Relaxed structures: Fm-3m MgS(100) on I4/mmm Ca2ZnN2(001)

1 cell of MgS(100) on 1 of Ca2ZnN2(001), with [01-1] along [010]; the film is strained by −2.7% and −2.7% in the plane and +1.9% along its normal. The learned potential PET-MAD placed the film on the substrate, for up to three pairs of terminations. DFT then relaxed up to 6 Å on each side of the interface, with the rest of the substrate held and the rest of the film rigid, and the same atoms of each slab alone.

The interface (8 Ca, 7 Mg, 8 N, 7 S and 4 Zn atoms), relaxed in r2SCAN+rVV10:
34
Lattice="3.5633 0 0 0 3.5633 0 0 0 56" pbc="T T F"
Ca 0.001 0.002 7.465
N 1.78 1.784 7.707
Zn 1.783 1.784 9.534
N 1.784 1.78 11.354
Ca 0 3.562 11.556
Ca 1.782 1.782 13.723
N 0 0 13.936
Zn 0 0 15.762
N 0 0 17.588
Ca 1.782 1.782 17.801
Ca 0 0 19.988
N 1.782 1.782 20.2
Zn 1.782 1.782 22.027
N 1.782 1.782 23.853
Ca 0 0 24.066
Ca 1.782 1.783 26.233
N 0 0.001 26.448
Zn 0.001 0.007 28.268
N 0.001 0.012 30.089
Ca 1.783 1.792 30.174
Mg 0.001 0.012 32.506
S 1.783 1.794 32.791
S 0.001 0.014 35.332
Mg 1.783 1.796 35.402
Mg 0.001 0.015 37.995
S 1.783 1.796 37.995
S 0.001 0.015 40.634
Mg 1.783 1.796 40.634
Mg 0.001 0.015 43.273
S 1.783 1.796 43.273
S 0.001 0.012 45.878
Mg 1.782 1.795 45.969
Mg 3.562 0.012 48.417
S 1.782 1.792 48.616

The strained slab of Fm-3m MgS(100) alone (7 Mg and 7 S atoms), relaxed in r2SCAN+rVV10:
14
Lattice="3.5633 0 0 0 3.5633 0 0 0 30.24" pbc="T T F"
S 1.784 1.803 7.126
Mg 0.002 0.021 7.327
Mg 1.784 1.803 9.792
S 0.002 0.022 9.861
Mg 0.003 0.023 12.48
S 1.785 1.805 12.48
S 0.003 0.023 15.12
Mg 1.785 1.805 15.12
Mg 0.003 0.023 17.759
S 1.785 1.805 17.759
S 0.002 0.021 20.364
Mg 1.783 1.803 20.455
Mg 0.001 0.021 22.903
S 1.784 1.8 23.102
